Relaxed structures from a DFT study of In on Hf's site near the interface of amorphous HfO2 on amorphous InGaZn4O7

They can include metastable forms and reference structures, such as a clean host or a free molecule. Learned potentials proposed many of the starting structures, and made any amorphous part.

A periodic cell (Ga22Hf79In23O314Zn88, charge -1), relaxed in HSE06:
526
Lattice="11 11 0 -11 11 0 0 0 26.5684" pbc="T T T"
O -6.606 8.574 0.119
O 4.384 8.588 0.111
O 2.923 6.476 0.647
O -0.049 7.108 0.555
O 2.937 17.454 0.639
O -0.057 18.101 0.552
In 1.524 2.509 0.802
In 1.477 13.509 0.825
O -4.233 8.945 0.93
O 6.757 8.947 0.917
O -1.285 9.486 0.9
O -1.289 20.491 0.889
Zn 0.155 10.784 1.041
Zn 0.157 21.785 1.045
Zn -3.658 7.081 1.11
Zn -3.663 18.088 1.107
O -4.841 5.53 1.317
O -4.84 16.536 1.325
O 1.3 4.456 1.422
Zn -8.145 8.355 1.419
Zn 2.853 8.361 1.428
Zn -5.081 12.762 1.414
Zn 5.895 12.764 1.41
O -9.149 9.948 1.499
O 1.857 9.956 1.482
O -5.83 10.95 1.528
O 5.151 10.955 1.501
O 1.287 15.463 1.453
In -3.016 10.484 1.587
In 7.971 10.488 1.563
O -0.111 1.589 1.991
Zn 4.418 6.045 1.958
O -0.125 12.581 2.011
Zn 4.417 17.031 1.968
Zn -0.829 7.918 2.184
Zn -7.678 11.046 2.151
Zn 3.314 11.062 2.152
Zn -0.828 18.918 2.183
O -3.164 12.408 2.303
O 7.833 12.419 2.259
O -8.35 12.862 2.431
Zn -5.468 9.134 2.522
Zn 5.519 9.143 2.502
O 2.629 12.872 2.455
O -5.556 14.187 2.602
O 5.411 14.202 2.583
Ga -1.684 2.351 2.732
O -2.104 4.111 2.672
Zn -4.084 4.349 2.698
O -2.094 15.114 2.684
Zn -4.074 15.364 2.703
O -2.567 7.232 2.782
Ga -1.687 13.353 2.759
O -2.566 18.231 2.781
O -6.788 7.805 2.871
O 4.209 7.808 2.875
Zn 1.489 5.166 3.164
Zn 1.481 16.17 3.193
O 3.468 5.4 3.574
O 0.129 6.498 3.648
O -3.96 9.944 3.584
O 7.042 9.949 3.568
O 3.462 16.416 3.609
Zn 0.999 1.834 3.683
Zn 0.995 12.854 3.708
In -7.246 14.206 3.706
In 3.745 14.206 3.723
O 0.126 17.506 3.663
O -0.741 9.165 3.93
O -0.745 20.168 3.923
O -7.02 10.586 4.017
O 3.98 10.601 4.013
In -1.955 5.692 4.109
In -1.946 16.697 4.123
O 1.735 3.514 4.388
Zn -2.78 8.67 4.426
Zn 8.207 8.66 4.408
Zn -5.222 11.235 4.396
Zn 5.781 11.21 4.413
O 1.739 14.535 4.426
O -1.038 1.876 4.475
O -1.024 12.885 4.498
O -3.906 4.875 4.616
Ga 3.593 7.021 4.61
O 2.188 8.372 4.589
O -3.896 15.883 4.621
Ga 3.611 18.046 4.607
O 2.186 19.358 4.598
Zn -0.853 10.948 4.72
Zn 10.128 10.944 4.721
Ga 0.412 7.943 4.767
Ga 0.4 18.955 4.779
O -5.982 13.084 5.037
O 5.022 13.083 5.039
O -9.728 11.307 5.085
O 1.278 11.316 5.096
Ga -8.265 10.037 5.178
Ga 2.739 10.044 5.175
Zn -4.619 14.366 5.491
Zn 6.368 14.371 5.504
O -2.717 7.188 5.661
O -5.943 7.406 5.685
O 5.043 7.388 5.689
O -2.713 18.197 5.664
O -0.957 4.957 5.838
Zn 1.044 4.675 5.851
Zn 1.06 15.697 5.903
O -0.945 15.969 5.858
Zn -1.433 3.054 6.075
O 2.383 6.084 6.133
Zn -4.478 6.152 6.07
O -2.106 10.434 6.102
O 8.899 10.439 6.122
Zn -1.419 14.07 6.097
Zn -4.473 17.158 6.07
O 2.395 17.106 6.258
O 6.006 10.845 6.398
O -4.989 10.873 6.39
Ga 1.189 1.352 6.637
O 0.098 7.938 6.575
O 0.084 18.949 6.583
Ga 1.195 12.356 6.652
O -3.219 13.437 6.728
O 7.776 13.428 6.74
Zn -5.647 8.999 6.753
Zn 5.313 8.957 6.815
Zn -6.321 12.342 6.776
Zn 4.68 12.314 6.769
O 0.471 3.001 6.893
O -7.701 9.509 6.891
O 3.289 9.527 6.896
Ga -3.311 11.534 6.939
O 0.484 14.008 6.917
O -5.636 15.51 6.87
O 5.372 15.538 6.892
Ga 7.676 11.513 6.962
In -1.538 6.573 7.305
Zn -0.809 9.588 7.335
In -1.538 17.586 7.322
Zn 3.714 5.341 7.391
O -8.143 12.133 7.381
O 2.862 12.14 7.401
Zn -0.821 20.588 7.371
Zn 2.01 7.711 7.511
Zn 3.716 16.322 7.49
Zn 2.002 18.696 7.552
O 0.112 0.322 7.716
O 0.095 11.327 7.71
O -3.364 5.551 7.989
O -3.381 16.569 7.979
O -4.67 8.371 8.361
O 6.261 8.364 8.427
In -4.441 14.722 8.444
In 6.598 14.687 8.431
Ga -8.32 10.495 8.48
Ga 2.681 10.492 8.507
O -5.768 13.07 8.512
O 5.255 13.058 8.485
O 3.477 6.89 8.642
Zn 0.635 3.904 8.686
O -0.343 5.576 8.71
O -1.643 8.425 8.706
Zn 0.657 14.906 8.713
O -0.305 16.592 8.71
O -1.631 19.424 8.749
O 1.457 9.138 8.837
O -3.303 11.302 8.751
O 7.694 11.274 8.771
O 3.504 17.93 8.846
O 1.464 20.135 8.837
O 2.592 4.176 8.876
O 2.624 15.181 8.889
Zn -7.675 13.407 9.227
Zn 3.333 13.387 9.207
Ga 0.268 0.959 9.445
Ga 0.268 11.951 9.447
Zn -6.37 8.393 9.494
In -4.255 6.497 9.603
Zn 4.544 8.323 9.626
O -6.79 10.298 9.605
Zn -5.244 11.586 9.614
Zn 5.748 11.589 9.624
In -4.251 17.534 9.604
O 4.204 10.279 9.657
O -0.294 2.627 9.815
In -3.323 9.388 9.794
O -8.925 11.833 9.819
O 2.065 11.825 9.826
O -0.31 13.619 9.806
In 7.684 9.378 9.852
O 5.372 15.932 10.03
O -5.653 15.986 10.039
In -0.127 8.96 10.209
In 3.271 5.609 10.345
In -0.073 19.994 10.277
Ga -0.721 5.938 10.445
O -0.866 10.905 10.386
O 10.137 10.946 10.417
Zn -2.745 12.421 10.435
O 7.393 14.137 10.409
O -3.646 14.186 10.409
In 3.32 16.554 10.447
Ga -0.687 16.957 10.442
Zn 8.287 12.354 10.468
O -2.533 17.152 10.837
O -2.564 6.127 10.864
O -4.915 8.031 10.862
O 6.237 8.056 10.944
O 0.499 7.181 10.978
O 4.117 13.115 11.016
O 0.546 18.176 11.025
O -4.08 11.039 11.094
O 6.88 11.035 11.114
O -6.925 13.19 11.069
O 3.703 7.482 11.307
Zn 5.589 14.383 11.361
Zn -5.437 14.466 11.404
O -2.074 8.906 11.46
O -1.974 19.925 11.486
Zn -2.543 4.282 11.634
In 3.42 10.993 11.575
In -7.636 11.077 11.551
Zn -2.564 15.328 11.638
O -0.529 4.582 11.697
O -0.555 15.599 11.702
Zn -0.213 2.632 11.778
Zn -0.224 13.673 11.765
O -9.345 9.884 11.918
O 1.655 9.932 11.984
O 3.714 18 12.021
O 2.471 4.826 12.135
Zn 2.023 8.033 12.079
O 2.348 15.63 12.052
Zn 2.04 19.019 12.147
Zn -1.574 10.664 12.225
Zn 9.481 10.63 12.323
O 9.112 12.617 12.334
O -1.917 12.652 12.29
Zn 2.782 2.841 12.422
Zn 2.759 13.707 12.369
Zn -2.721 7.417 12.496
Zn -2.663 18.434 12.474
Ga 5.102 7.917 12.562
Ga -5.835 8.008 12.586
O -6.249 9.811 12.582
O 4.795 9.745 12.892
O 1.085 1.941 12.981
Zn 0.648 5.418 13.041
Zn -4.596 10.842 12.954
Zn 6.466 10.835 12.993
O 1.032 12.901 12.963
Zn 0.452 16.534 13.12
O -5.793 15.078 13.239
O 5.164 15.062 13.173
O -4.447 7.07 13.401
O 6.633 7.141 13.398
O 3.762 12.071 13.403
O -7.268 12 13.486
O -2.791 4.136 13.559
O 1.283 7.173 13.631
O -2.818 15.155 13.558
Zn 3.448 16.136 13.624
Zn 1.063 10.881 13.675
Zn -9.813 10.954 13.694
O -4.441 12.651 13.821
O 6.578 12.697 13.814
O -1.411 17.64 13.829
O 1.402 18.154 13.752
Zn 3.592 5.235 13.852
O -1.538 6.692 13.876
O -0.804 10.022 13.865
Ga -2.725 13.328 13.866
Ga 8.312 13.311 13.892
O -0.601 21.046 13.918
Zn -4.48 5.149 13.953
O 4.064 7.215 14.016
Zn -4.491 16.232 14.007
Zn -0.341 8.148 14.235
O 7.556 9.794 14.193
O -3.81 9.638 14.303
O 2.989 3.298 14.398
O 2.955 14.256 14.412
Zn -0.3 19.137 14.408
O -0.044 4.309 14.627
Zn -6.861 10.318 14.606
Zn 4.016 10.512 14.626
O -6.425 8.225 14.675
Hf -6.178 13.293 14.712
Hf 4.847 13.361 14.657
O -0.084 15.272 14.659
O 2.305 9.713 14.871
O -8.731 9.767 14.887
Hf 1.196 2.764 15.05
Hf 1.141 13.704 14.971
O -1.607 1.628 15.225
O -1.688 12.557 15.183
Hf -1.708 5.289 15.321
Hf 2.483 7.61 15.288
In 6.923 8.013 15.366
Hf -2.233 10.375 15.398
Hf 9.024 10.45 15.447
Hf -1.748 16.281 15.352
Hf 2.626 18.748 15.355
Hf -4.46 7.89 15.519
O 1.031 11.831 15.53
O 3.121 16.786 15.453
O -3.732 5.937 15.611
O -9.935 11.9 15.613
O 2.704 5.688 15.726
O -3.745 16.948 15.683
O 0.578 7.988 16.023
O -6.206 11.706 16.032
O 4.826 11.759 15.987
O 5.108 14.83 16.045
O -2.12 19.399 15.998
O -2.514 8.399 16.127
O -5.942 14.744 16.124
O 0.735 18.954 16.142
O -2.817 3.815 16.239
O -2.836 14.779 16.219
O -0.723 10.044 16.647
O -3.433 11.471 16.61
O 7.649 11.452 16.594
O 5.844 9.02 16.811
Hf 1.349 10.22 16.807
O 1.832 14.298 16.81
O -0.587 21.068 16.832
O 1.858 3.284 16.886
Hf -9.561 10.282 16.881
O -5.6 6.58 17.029
O -5.101 9.112 17.032
O -1.179 6.051 17.11
O 5.111 6.261 17.099
O 2.94 8.637 17.056
O -7.997 8.761 17.124
Hf 3.366 15.65 17.134
O -1.176 17.006 17.115
Hf -2.254 13.112 17.218
Hf 3.374 4.72 17.343
Hf 8.754 13.154 17.253
Hf -4.406 4.759 17.375
Hf -0.886 8.042 17.433
Hf -4.451 15.709 17.381
Hf 5.893 11.018 17.593
Hf -0.7 18.967 17.55
Hf -5.157 11.08 17.69
O 1.916 11.66 18.037
O -0.749 14.493 18.047
O -0.747 3.552 18.069
Hf 4.489 7.846 18.081
O -9.054 11.699 18.148
Hf -6.504 7.931 18.188
O -0.887 12.025 18.331
O -3.748 13.827 18.337
O 7.225 13.856 18.325
O -0.892 1.086 18.376
O 2.97 17.226 18.359
Hf 0.9 2.304 18.539
O 0.501 9.239 18.544
Hf 0.894 13.267 18.505
O 4.87 15.262 18.495
O 2.983 6.288 18.63
O -6.075 15.211 18.622
O -3.322 16.836 18.746
O 0.665 20.179 18.654
O -3.304 5.838 18.753
O 4.757 9.84 18.856
O -2.156 19.633 18.916
O -2.174 8.641 18.957
O -6.299 9.891 18.985
O 7.423 11.222 19.043
O -3.572 11.226 19.08
Hf -1.425 5.138 19.209
O 5.081 12.459 19.162
O 2.293 14.778 19.208
Hf -1.435 16.099 19.174
O 0.19 17.643 19.226
O 2.312 3.817 19.271
O -5.895 12.486 19.266
O 0.238 6.744 19.375
Hf -1.712 10.616 19.587
Hf 9.285 10.609 19.583
O 5.605 7.421 19.816
O -5.365 7.422 19.853
Hf 4.161 14.191 20.062
Hf 1.811 16.643 20.087
Hf 1.782 5.628 20.243
Hf -6.812 14.234 20.175
Hf -3.341 18.643 20.246
Hf -3.336 7.667 20.302
Hf -3.809 12.985 20.328
Hf 7.158 12.969 20.299
O -2.381 3.617 20.37
Hf 1.033 8.738 20.369
O -2.357 14.599 20.389
O 0.589 2.01 20.542
Hf 4.354 10.911 20.479
O 0.618 12.954 20.505
Hf 1.153 19.863 20.497
O 2.391 10.254 20.558
Hf -6.618 10.983 20.597
O -8.581 10.38 20.669
O 2.723 18.534 20.689
O -0.116 4.637 20.801
O -0.081 15.626 20.761
O -2.049 12.102 20.88
O 8.918 12.107 20.867
O -2.048 17.364 20.946
O -2.063 6.367 20.982
O 2.577 7.517 20.975
O -0.158 10.287 21.007
O -0.172 21.345 21.025
O 3.325 12.604 21.128
O 5.858 14.379 21.106
O -7.647 12.678 21.224
O -5.09 14.391 21.169
O 3.526 15.921 21.198
O 3.532 4.922 21.335
O -2.676 9.494 21.308
O 8.317 9.496 21.269
O 6.111 11.497 21.417
O -4.837 11.516 21.491
Hf -1.054 2.732 21.579
Hf -0.99 13.715 21.57
Hf 4.7 7.309 21.677
Hf -6.308 7.362 21.688
O 4.725 9.389 21.82
Hf 1.583 11.684 21.822
O -6.264 9.416 21.898
Hf -9.423 11.812 21.888
O -0.063 7.908 22.058
O 6.715 7.938 22.137
O -0.057 18.924 22.056
O -4.285 7.939 22.179
O 1.381 16.88 22.325
O 1.347 5.778 22.428
Hf -0.835 5.878 22.536
Hf -0.808 16.856 22.466
O -5.277 5.852 22.648
O 5.785 5.852 22.656
Hf -4.375 9.995 22.714
Hf 6.597 9.992 22.659
O -3.141 13.514 22.721
O 7.825 13.518 22.678
O 1.631 3.038 22.895
Hf -1.076 9.817 22.86
O -0.16 12.106 22.938
O 1.708 14.166 22.92
Hf -1.094 20.841 22.857
O -0.192 1.081 23
O -9.487 9.662 22.986
O 1.5 9.703 22.988
Hf -4.465 15.032 23.024
Hf 6.498 15.035 22.974
Hf 2.908 15.604 23.131
O -0.756 3.893 23.24
Hf 2.844 4.475 23.228
O -0.704 14.899 23.212
O 3.642 7.303 23.406
Hf 1.611 7.65 23.361
O 3.565 18.282 23.372
O -2.752 5.452 23.478
O 8.27 10.85 23.541
O -2.716 16.449 23.481
Hf 1.522 18.642 23.462
O -2.698 10.832 23.581
O 4.592 14.444 23.623
O -6.401 14.425 23.65
O -2.134 8.208 23.773
O -8.515 11.859 23.76
O 2.385 11.923 23.756
O -2.151 19.239 23.779
Hf -3.897 7.055 24.116
Hf -3.89 18.06 24.088
O 5.71 11.588 24.232
O -5.271 11.575 24.278
Hf 0.421 2.438 24.525
O -0.007 6.721 24.486
O -4.914 8.878 24.51
O 6.08 8.886 24.475
Hf 0.517 13.434 24.483
O -0.047 17.697 24.496
Hf 7.71 12.457 24.63
Hf -3.227 12.462 24.655
O -0.265 9.699 24.79
Hf 4.046 12.835 24.845
O 2.436 16.66 24.835
O -0.245 20.677 24.779
Zn -1.929 4.112 24.933
O 2.475 5.635 24.858
Hf -6.917 12.804 24.87
Zn -1.873 15.106 24.908
Hf -9.172 10.394 24.982
Hf 1.812 10.39 24.981
O -3.836 14.523 25.015
O 7.129 14.534 24.969
O -1.454 13.066 25.129
O -1.521 2.07 25.169
O 2.136 8.379 25.212
O -5.41 6.094 25.258
O 5.607 6.093 25.261
O 2.141 19.391 25.269
O 2.352 2.91 25.47
Hf -7.105 7.127 25.463
Hf 3.908 7.124 25.466
O 2.376 13.892 25.546
Hf -1.134 8.08 25.64
Hf -1.159 19.084 25.649
O -0.06 4.109 25.738
O 3.647 10.985 25.747
O -0.02 15.081 25.738
O -7.351 10.986 25.813
O -2.806 6.995 25.918
O -2.82 18 25.913
O 0.83 0.877 26.034
Hf 5.546 10.15 26.047
O 0.832 11.868 26.043
Hf -5.44 10.148 26.085
O 7.262 11.35 26.302
O -3.724 11.37 26.338
Zn -5.115 15.375 26.284
Zn 5.87 15.369 26.272
Hf 1.074 5.645 26.371
O -5.963 13.598 26.417
O 5.061 13.578 26.382
Hf 1.073 16.628 26.387
